Relaxed point defects in K4SnSe4 (Pnma)

Each is one defect in a periodic cell, named by the atoms that it adds and removes. Nearby atoms may have rearranged, and its site needn't be the most stable one. Unless it was free, the lattice is the bulk crystal's, which may come from another functional.

Sn in place of one K atom (K31Se32Sn9, charge +3), relaxed in r2SCAN:
72
Lattice="0 10.2866 -8.3796 0 10.2866 8.3796 14.6896 0 0" pbc="T T T"
K 10.85 9.584 -7.175
Se 5.981 10.68 -7.023
Sn 4.76 12.733 -6.327
Se 13.957 10.629 -5.893
Se 10.303 12.62 -5.691
K 3.342 9.737 -5.22
Se 10.004 7.639 -4.519
K 7.295 9.734 -4.153
K 13.583 7.618 -4.138
K 1.105 12.862 -3.894
Se 4.421 12.913 -3.855
Se 4.754 7.692 -3.071
K 11.452 4.581 -2.902
Se 1.217 5.673 -2.945
Se 1.146 9.771 -2.903
K 11.401 10.638 -2.879
K 11.403 14.837 -2.901
Se 1.019 16.236 -2.828
Sn 2.38 7.729 -2.098
Sn 9.746 17.925 -2.123
Sn 9.817 7.598 -1.965
Sn 2.071 18.27 -1.868
K 4.023 4.671 -1.528
K 4.051 15.043 -1.393
Se 8.491 15.862 -1.406
K 3.972 10.788 -1.279
Se 8.633 5.507 -1.18
Se 8.619 9.683 -1.226
Se 12.083 17.817 -1.148
Se 12.181 7.617 -1.002
Se 13.311 2.33 -0.56
Se 12.113 12.757 -0.385
K 6.224 7.695 -0.06
K 6.431 18.023 -0.07
K 8.191 2.471 0.034
K 0.054 5.466 0.01
K 0.025 10.314 0.04
K 14.426 15.362 -0.02
K 8.461 12.822 0.072
Sn 0.625 0.556 0.224
Se 2.546 7.775 0.445
Se 1.733 18.643 0.684
Se 2.356 2.49 0.78
Se 2.511 12.992 0.9
Se 5.782 4.534 1.176
Se 6.055 10.833 1.19
Se 6.076 15.019 1.197
K 10.74 5.624 1.341
K 10.722 9.756 1.277
K 10.543 15.828 1.269
Sn 12.686 2.541 1.942
Sn 4.865 12.931 1.897
Sn 12.282 12.796 2.168
K 3.282 9.934 2.888
Se 13.413 14.898 2.93
K 3.285 15.984 2.898
Se 13.685 4.572 2.984
K 3.166 5.762 3.016
Se 13.531 10.749 2.973
Se 9.935 12.775 3.176
Se 9.828 7.653 3.706
K 7.41 5.143 3.985
K 7.584 10.44 4.04
K 1.12 12.98 4.031
K 13.304 7.717 4.152
K 7.422 15.241 4.179
Se 4.692 12.88 4.44
Se 4.416 7.99 5.594
K 11.547 10.722 5.569
Se 0.834 10.23 6.046
K 4.274 10.945 6.955
Se 8.669 9.782 7.081

Sn in place of one K atom (K31Se32Sn9, charge +1), relaxed in r2SCAN:
72
Lattice="0 10.2866 -8.3796 0 10.2866 8.3796 14.6896 0 0" pbc="T T T"
K 10.581 9.797 -7.056
Se 5.988 10.81 -7.141
Sn 4.94 12.859 -6.141
K 3.249 9.71 -5.55
Se 13.684 10.926 -5.391
Se 9.997 12.861 -5.298
Se 10.019 7.755 -4.523
Sn 0.874 12.863 -4.521
K 7.266 10.149 -4.154
K 13.55 7.705 -4.065
Se 5.167 12.86 -3.644
Se 4.798 7.728 -3.211
Se 1.249 5.674 -3.009
Se 1.233 9.845 -2.982
Se 1.234 15.875 -2.985
K 11.345 4.643 -2.897
K 11.407 10.789 -2.847
K 11.409 14.934 -2.848
Sn 2.435 7.752 -2.233
Sn 9.801 7.712 -1.982
Sn 9.803 18.009 -1.982
K 4.072 4.718 -1.416
K 3.979 10.841 -1.324
K 3.975 14.876 -1.324
Se 8.558 5.647 -1.243
Se 8.608 9.777 -1.216
Se 8.61 15.944 -1.217
Se 12.149 7.683 -0.953
Se 12.151 18.038 -0.952
Se 12.252 2.571 -0.444
Se 12.105 12.861 -0.351
K 14.61 5.349 -0.089
K 6.187 7.744 -0.114
K 6.187 17.975 -0.117
K 14.61 20.373 -0.087
K 0.038 10.399 0.012
K 0.035 15.322 0.009
K 8.364 2.572 0.05
K 8.472 12.861 0.064
Se 2.548 7.74 0.31
Se 2.547 17.978 0.308
Se 2.53 12.859 1.059
Se 5.99 4.62 1.237
Se 6.099 10.797 1.202
Se 6.097 14.923 1.201
K 10.578 5.639 1.324
K 10.669 9.794 1.34
K 10.668 15.928 1.341
Se 2.394 2.573 1.524
Sn 4.91 12.859 2.004
Sn 12.305 2.575 2.062
Sn 12.242 12.861 2.198
K 3.253 5.722 2.829
K 3.313 9.791 2.819
K 3.312 15.927 2.817
Se 13.684 4.511 2.985
Se 13.449 10.8 2.978
Se 13.449 14.923 2.978
Se 9.87 12.863 3.172
Se 10.022 7.682 3.857
K 7.381 10.352 4.147
K 1.124 12.86 4.111
K 7.381 15.375 4.146
K 7.267 5.281 4.226
K 13.55 7.731 4.313
Se 4.821 12.858 4.56
Se 4.799 7.706 5.167
Se 1.248 9.76 5.372
K 11.343 10.794 5.481
Sn 2.437 7.682 6.145
K 4.069 10.716 6.966
Se 8.56 9.786 7.138

Sn in place of one K atom (K31Se32Sn9, charge +2, atomic moments summing to 0.6 μB), relaxed in r2SCAN:
72
Lattice="0 10.2866 -8.3796 0 10.2866 8.3796 14.6896 0 0" pbc="T T T"
K 10.867 9.623 -7.159
Se 5.974 10.712 -7.05
Se 13.828 10.661 -5.725
Se 10.227 12.665 -5.638
K 3.295 9.771 -5.305
Se 9.994 7.656 -4.54
K 7.302 9.816 -4.184
K 13.591 7.631 -4.146
K 1.147 12.879 -4.052
Se 4.504 12.939 -3.856
Se 4.768 7.723 -3.104
Se 1.238 5.684 -2.953
Se 1.167 9.789 -2.903
K 11.44 10.662 -2.934
K 11.391 14.842 -2.924
Se 1.076 16.141 -2.859
K 11.474 4.546 -2.848
Sn 2.402 7.747 -2.113
Sn 9.759 17.929 -2.105
Sn 9.833 7.619 -1.988
Sn 2.129 18.191 -1.906
K 4.014 4.675 -1.468
K 4.017 15.024 -1.369
Se 8.502 15.876 -1.364
K 3.984 10.817 -1.286
Se 8.643 5.536 -1.2
Se 8.635 9.705 -1.248
Se 12.098 17.828 -1.13
Se 12.194 7.629 -1.017
Se 13.125 2.367 -0.571
Se 12.065 12.782 -0.384
K 6.231 7.71 -0.075
K 6.407 18.039 -0.073
K 8.231 2.472 0.044
K 0.078 5.381 0.008
K 0.021 10.329 0.031
K 14.444 15.426 -0.018
K 8.449 12.816 0.084
Sn 0.53 0.467 0.2
Se 2.564 7.777 0.431
Se 1.821 18.434 0.643
Se 2.366 2.501 0.87
Se 2.502 12.969 0.961
Se 5.885 4.563 1.174
Se 6.041 10.824 1.221
Se 6.068 15.003 1.211
K 10.733 5.619 1.342
K 10.718 9.75 1.273
K 10.548 15.842 1.279
Sn 4.859 12.923 1.947
Sn 4.764 2.499 2.024
Sn 12.618 2.526 1.953
Sn 12.25 12.814 2.164
K 3.24 9.922 2.949
Se 13.395 14.908 2.933
K 3.264 16.017 2.856
Se 13.621 4.585 2.957
K 3.221 5.754 2.993
Se 13.498 10.772 2.954
Se 9.909 12.788 3.189
Se 9.846 7.655 3.727
K 7.375 5.131 4.038
K 7.557 10.427 4.077
K 1.095 12.971 4.071
K 13.4 7.729 4.196
K 7.408 15.261 4.185
Se 4.723 12.88 4.491
Se 4.49 7.928 5.552
K 11.565 10.698 5.574
Se 0.936 10.097 5.862
K 4.179 10.9 6.983
Se 8.685 9.784 7.094

One interstitial K atom (K65Se64Sn16, charge +1), relaxed in r2SCAN:
145
Lattice="14.6896 -10.2866 0 -14.6896 -10.2866 0 0 -10.2866 -16.7592" pbc="T T T"
K 14.671 -20.573 -16.755
K -0.025 -15.425 -16.755
K -0.004 -25.729 -16.694
K -0.005 -20.541 -16.694
K -6.19 -18.007 -16.623
K 8.497 -18.001 -16.624
Se 2.522 -23.143 -16.356
Se 2.571 -12.857 -16.433
Se 2.539 -28.275 -15.733
Se 2.537 -18.011 -15.732
Se 6.103 -20.074 -15.553
Se -8.582 -15.929 -15.553
Se -8.587 -20.056 -15.544
Se 6.103 -15.949 -15.547
K -4.043 -25.216 -15.425
K -4.037 -21.077 -15.423
K 10.627 -21.082 -15.443
K -4.062 -14.92 -15.438
Sn -9.786 -17.991 -14.755
Sn 4.901 -18.01 -14.755
Sn -2.464 -17.99 -14.538
Sn 12.225 -18.011 -14.544
K 3.34 -25.198 -13.871
K -11.409 -21.051 -13.941
K 3.335 -21.086 -13.873
K 3.285 -14.946 -13.942
Se -1.263 -26.237 -13.752
Se -1.254 -15.922 -13.778
Se -1.255 -9.791 -13.782
Se -1.261 -20.051 -13.747
Se -4.828 -17.991 -13.552
Se 9.86 -18.011 -13.558
Se -4.786 -23.145 -12.908
Se -4.794 -12.856 -12.905
K -7.34 -20.552 -12.587
K 7.332 -20.582 -12.558
K -13.555 -17.999 -12.65
K 1.138 -17.998 -12.648
K 7.343 -15.455 -12.592
K -7.35 -15.424 -12.56
K -1.14 -23.145 -12.462
K -1.143 -12.854 -12.452
Se -9.906 -17.996 -12.207
Se 4.781 -18.006 -12.209
Se 4.788 -12.856 -11.742
Se 4.81 -23.142 -11.544
Se 1.255 -14.923 -11.36
Se 1.252 -10.786 -11.358
Se 1.244 -25.207 -11.341
Se 1.243 -21.082 -11.342
K -3.347 -20.062 -11.237
K -3.344 -15.927 -11.238
K 11.346 -15.943 -11.242
K -3.35 -9.786 -11.246
Sn 2.447 -23.144 -10.559
Sn 2.474 -12.854 -10.642
Sn -4.907 -23.147 -10.372
Sn -4.923 -12.859 -10.359
K 4.027 -20.057 -9.703
K -10.662 -15.941 -9.702
K 4.049 -15.919 -9.694
K 4.049 -9.792 -9.687
Se -6.125 -21.093 -9.573
Se -6.128 -14.922 -9.573
Se 8.563 -14.914 -9.579
Se -6.127 -10.797 -9.571
Se -2.55 -23.145 -9.379
Se -2.55 -12.859 -9.38
K 6.12 -12.86 -8.836
Se -2.564 -18.004 -8.747
Se -2.57 -7.713 -8.747
K -8.513 -12.859 -8.474
K -0.014 -25.684 -8.393
K -0.012 -20.584 -8.397
K -0.036 -15.399 -8.426
K -0.049 -10.304 -8.432
K -6.187 -18.025 -8.274
K 8.502 -17.981 -8.282
Se 2.725 -12.854 -8.096
Se 2.583 -23.142 -8.014
Se 2.552 -17.92 -7.374
Se 2.549 -7.787 -7.377
Se 6.118 -19.978 -7.163
Se -8.571 -16.021 -7.163
K -3.97 -21.036 -7.078
K 10.719 -14.97 -7.083
Se 6.112 -15.825 -6.962
K -4.027 -14.911 -7.045
K -4.025 -10.806 -7.041
Se 6.107 -9.885 -6.957
Sn 4.881 -17.961 -6.332
Sn 4.876 -7.749 -6.332
Sn -2.382 -17.968 -6.214
Sn -2.386 -7.75 -6.214
K 3.296 -21.056 -5.521
K -11.392 -14.942 -5.521
K 3.149 -14.932 -5.505
K 3.132 -10.766 -5.507
Se -1.213 -20.042 -5.415
Se -1.19 -15.902 -5.436
K 6.874 -12.848 -5.393
Se -1.19 -9.813 -5.435
Se -1.219 -5.675 -5.417
Se -4.741 -17.917 -5.207
Se -4.741 -7.812 -5.206
Se 10.031 -12.868 -4.602
Se -4.769 -12.86 -4.532
K 1.14 -17.995 -4.264
K 1.135 -7.714 -4.266
K -7.412 -15.226 -4.203
K -7.399 -10.483 -4.203
K -1.204 -12.86 -4.071
K 13.552 -12.863 -4.131
K 7.491 -16.322 -4.005
K 7.476 -9.381 -3.994
Se 4.687 -18.091 -3.795
Se 4.675 -7.617 -3.795
Se -9.906 -12.856 -3.204
Se 4.66 -12.851 -3.128
Se 1.208 -21.081 -2.981
Se 1.21 -4.638 -2.98
Se 1.148 -14.931 -2.922
Se 1.141 -10.782 -2.919
K -3.275 -15.905 -2.849
K -3.266 -9.818 -2.84
K 11.44 -9.786 -2.843
K -3.254 -5.65 -2.842
Sn -12.276 -12.859 -2.214
Sn 2.307 -12.855 -2.122
Sn 9.79 -12.861 -2.057
Sn -4.913 -12.862 -1.98
K 3.985 -15.917 -1.32
Se 8.562 -14.917 -1.293
Se 8.563 -10.801 -1.299
K -10.7 -9.821 -1.286
K 3.982 -9.796 -1.32
K 3.988 -5.611 -1.284
Se -6.123 -14.936 -1.23
Se -6.12 -10.787 -1.229
Se -2.56 -12.861 -0.987
Se -2.562 -2.571 -1.031
Se -2.607 -18.001 -0.331
Se -2.606 -7.715 -0.327
K -8.502 -12.862 -0.084
K 6.18 -12.856 -0.117
